Relaxed structures: In0.4375Ga0.5625Sb/In0.0625Al0.9375Sb on In0.25Al0.75Sb(001)

Each layer is strained to the substrate's lattice, and an alloy is one quasirandom cell.

Bulk In0.0625Al0.9375Sb, strained in its (001) plane (In0.0625Al0.9375Sb), relaxed in r2SCAN+rVV10:
{"group": "P-4m2", "cell": {"a": 8.846, "c": 12.237}, "sites": [["Al", "1b", 0.5, 0.5, 0], ["Al", "1c", 0.5, 0.5, 0.5], ["Al", "1d", 0, 0, 0.5], ["Al", "2g", 0, 0.5, 0.0001], ["Al", "2g", 0, 0.5, 0.4997], ["Al", "8l", 0.2514, 0.2517, 0.2517], ["In", "1a", 0, 0, 0], ["Sb", "4j", 0, 0.2499, 0.375], ["Sb", "4j", 0, 0.2594, 0.869], ["Sb", "4k", 0.2501, 0.5, 0.125], ["Sb", "4k", 0.2511, 0.5, 0.6233]]}

A superlattice of the two layers (22 Al, 14 Ga, 12 In and 48 Sb atoms), relaxed in r2SCAN:
96
Lattice="8.8459 0 0 0 8.8459 0 0 0 37.3361" pbc="T T T"
Ga 4.442 4.44 0.84
In 8.824 4.439 0.832
In 8.825 8.83 0.834
Ga 4.443 8.826 0.853
Sb 2.309 4.5 2.384
Sb 2.296 8.76 2.409
Sb 6.549 0.002 2.482
Sb 6.532 4.422 2.456
In 2.252 2.221 4.005
Ga 6.573 2.229 3.977
Ga 2.263 6.615 3.963
Ga 6.588 6.619 3.965
Sb 0 6.557 5.4
Sb 8.729 2.3 5.514
Sb 4.428 6.632 5.527
Sb 4.524 2.209 5.644
Ga 8.802 4.466 7.048
Ga 4.451 4.456 7.072
Ga 4.461 8.809 7.073
In 8.807 8.814 7.072
Sb 2.212 4.427 8.506
Sb 2.315 0.003 8.592
Sb 6.616 4.523 8.619
Sb 6.528 8.745 8.707
In 2.28 2.239 10.26
In 6.579 2.233 10.264
In 2.264 6.614 10.257
Ga 6.568 6.611 10.255
Sb 8.737 6.633 11.746
Sb 0.007 2.21 11.867
Sb 4.522 6.619 11.947
Sb 4.43 2.219 12.065
Ga 4.461 4.457 13.506
In 8.808 4.464 13.498
Ga 4.464 8.806 13.514
In 8.81 8.802 13.499
Sb 2.312 4.533 15.028
Sb 2.302 8.728 15.049
Sb 6.533 4.426 15.147
Sb 6.548 8.842 15.169
In 2.258 2.219 16.604
Ga 2.27 6.617 16.646
Ga 6.571 2.225 16.653
Ga 6.586 6.62 16.659
Sb 8.76 2.295 18.144
Sb 0.007 6.553 18.079
Sb 4.425 6.632 18.234
Sb 4.495 2.21 18.3
Al 8.832 4.44 19.719
In 8.834 8.828 19.718
Al 4.436 4.437 19.774
Al 4.438 8.829 19.774
Sb 2.282 0 21.336
Sb 2.198 4.424 21.26
Sb 6.647 4.443 21.291
Sb 6.567 8.829 21.366
Al 2.218 2.227 22.815
Al 6.631 2.228 22.82
Al 2.217 6.62 22.819
Al 6.63 6.62 22.852
Sb 0.002 2.212 24.334
Sb 4.423 2.223 24.344
Sb 0.009 6.635 24.346
Sb 4.416 6.625 24.356
Al 0.004 0.003 25.864
Al 4.421 0.003 25.865
Al 0.004 4.421 25.861
Al 4.422 4.421 25.863
Sb 2.211 0.002 27.393
Sb 6.638 0.001 27.39
Sb 2.22 4.422 27.373
Sb 6.628 4.423 27.37
Al 2.223 2.224 28.9
Al 6.626 2.224 28.9
Al 2.223 6.623 28.901
Al 6.626 6.623 28.901
Sb 4.423 2.213 30.432
Sb 0.003 2.295 30.389
Sb 0.002 6.553 30.394
Sb 4.424 6.635 30.438
In 0.005 0.004 32.005
Al 4.422 0.004 31.957
Al 0.004 4.421 32
Al 4.423 4.42 31.957
Sb 2.239 4.42 33.514
Sb 6.611 4.413 33.501
Sb 2.324 0.004 33.59
Sb 6.526 0.011 33.576
Al 6.585 6.619 35.03
Al 2.268 2.228 35.075
Al 6.582 2.228 35.071
Al 2.269 6.619 35.063
Sb 8.833 6.635 36.444
Sb 0.001 2.211 36.48
Sb 4.447 6.624 36.646
Sb 4.426 2.221 36.684
